Relaxed structures from a DFT study of an O vacancy holding one H in amorphous In-Ga-Zn oxide (In:Ga:Zn = 3:1:1)

They can include metastable forms and reference structures, such as a clean host or a free molecule. Learned potentials proposed many of the starting structures, and made any amorphous part.

A periodic cell (Ga14HIn42O97Zn14, charge +1), relaxed in HSE06:
168
Lattice="12.9744 0 0 0 12.9744 0 0 0 12.9744" pbc="T T T"
H 7.592 4.157 0.032
Ga 10.634 7.353 0.018
O 5.282 2.72 0.089
O 8.957 6.727 0.331
O 2.92 7.786 0.255
O 1.499 0.851 0.377
O 10.097 4.207 0.37
In 3.315 1.893 0.515
In 0.913 6.91 0.459
O 11.876 2.435 0.573
O 4.314 0.117 0.686
O 8.167 1.41 0.692
In 10.54 11.713 0.857
O 0.244 4.998 1.062
O 12.391 10.701 1.149
O 6.035 7.444 1.176
In 9.994 2.202 1.349
In 1.058 12.084 1.265
Zn 5.101 5.604 1.397
In 6.185 9.579 1.438
In 6.905 2.981 1.455
O 11.781 7.42 1.503
O 2.381 10.592 1.5
Zn 8.797 5.263 1.737
O 6.721 4.948 2.223
O 9.526 10.448 2.16
O 6.74 11.58 2.216
O 10.32 0.263 2.276
O 3.424 5.712 2.271
Zn 3.288 7.651 2.254
In 5.298 12.959 2.43
O 2.867 2.344 2.474
O 1.248 7.703 2.484
Zn 12.174 5.691 2.583
In 12.672 9.111 2.593
O 8.843 3.232 2.729
O 4.352 9.232 2.736
O 5.841 1.895 2.961
Zn 6.934 6.876 2.973
O 8.938 6.675 3.126
In 2.443 4.187 3.2
In 8.572 12.026 3.194
O 0.521 12.863 3.162
O 7.116 8.954 3.259
Ga 3.072 10.503 3.264
O 3.594 12.319 3.465
In 9.227 8.867 3.585
Zn 11.656 0.427 3.701
In 2.138 0.98 3.919
O 11.105 4.77 3.896
O 0.729 5.108 3.907
O 1.27 10.114 3.904
O 11.337 8.683 4.107
Zn 1.303 6.861 4.278
Zn 5.369 8.852 4.413
Ga 5.161 2.559 4.52
O 8.343 0.595 4.576
In 9.033 2.563 4.699
O 4.053 4.052 4.702
O 5.932 6.914 4.718
O 1.379 2.732 4.843
O 3.094 7.4 4.832
O 9.003 10.691 4.823
O 11.163 1.965 4.867
In 9.703 5.895 4.902
O 11.676 11.901 4.939
In 12.486 3.709 5.043
Ga 0.459 11.429 4.985
O 3.883 1.413 5.227
O 3.794 10.242 5.189
Zn 4.184 12.42 5.445
In 4.286 5.911 5.626
O 9.088 7.857 5.555
O 6.566 2.589 5.717
O 8.519 4.4 5.691
O 1.679 12.645 5.658
Zn 7.414 10.636 5.837
In 2.176 8.992 5.877
O 6.027 12.01 5.874
O 0.551 7.441 6.038
In 11.491 8.092 6.084
O 6.276 9.169 6.315
In 2.754 2.891 6.426
In 7.237 7.338 6.365
O 0.618 10.234 6.446
In 10.308 11.311 6.382
In 7.357 0.586 6.471
O 10.955 6.153 6.643
Ga 6.996 4.112 6.692
O 2.56 5.156 6.932
In 11.3 1.446 7.011
O 9.178 1.797 7.015
O 12.325 3.259 7.083
O 5.896 5.627 7.062
In 4.815 10.342 7.208
O 8.405 11.73 7.275
Zn 0.842 6.061 7.376
O 11.004 9.601 7.425
Ga 2.034 12.708 7.466
O 3.373 8.914 7.605
O 3.836 12.193 7.559
O 4.356 3.419 7.67
O 11.457 12.487 7.734
O 2.01 1.513 7.794
O 8.061 6.719 8.154
O 6.465 0.956 8.363
In 12.948 10.175 8.37
O 7.216 3.636 8.469
In 10.008 6.102 8.522
Ga 3.438 4.796 8.641
Ga 5.591 2.677 8.862
O 12.842 5.59 8.928
O 1.332 11.692 8.851
In 9.002 2.344 9.034
O 0.879 8.373 9.048
Ga 2.706 8.244 9.133
O 5.836 10.686 9.071
O 11.231 1.795 9.25
In 12.167 3.673 9.183
In 7.766 11.674 9.243
In 6.546 5.852 9.336
O 3.404 6.516 9.349
Zn 10.209 9.292 9.27
In 4.933 12.794 9.329
O 2.058 3.863 9.473
O 10.086 4.278 9.533
Zn 2.538 1.978 9.614
O 10.9 7.589 9.582
O 9.101 0.156 9.887
In 11.142 12.715 9.871
O 4.445 1.747 10.01
O 5.084 4.363 9.958
O 11.679 10.629 9.983
O 8.642 9.991 10.053
In 12.755 7.056 10.43
O 1.172 0.92 10.539
O 5.787 7.475 10.647
Ga 1.853 12.197 10.575
O 3.454 8.931 10.689
O 3.647 11.991 10.737
In 5.632 9.533 10.837
O 8.308 2.485 10.948
O 7.915 5.864 10.857
O 6.503 12.446 10.978
Ga 1.601 4.295 11.194
O 12.862 3.544 11.317
O 1.634 6.069 11.523
In 3.738 6.866 11.476
In 8.946 4.327 11.612
Ga 4.753 3.834 11.733
In 8.083 0.573 11.795
Ga 8.848 9.982 11.9
In 12.346 10.184 11.935
O 1.286 11.105 11.946
O 11.59 6.061 11.985
O 0.316 8.379 12.024
O 11.698 12.625 11.988
In 12.923 1.414 12.132
O 2.927 3.399 12.075
Zn 4.977 12.168 12.205
O 4.991 5.528 12.425
In 7.095 7.026 12.392
O 7.27 9.218 12.392
O 10.456 9.156 12.352
O 9.017 11.72 12.462
In 2.811 9.772 12.599
O 4.892 10.236 12.713
Ga 11.934 4.325 12.884
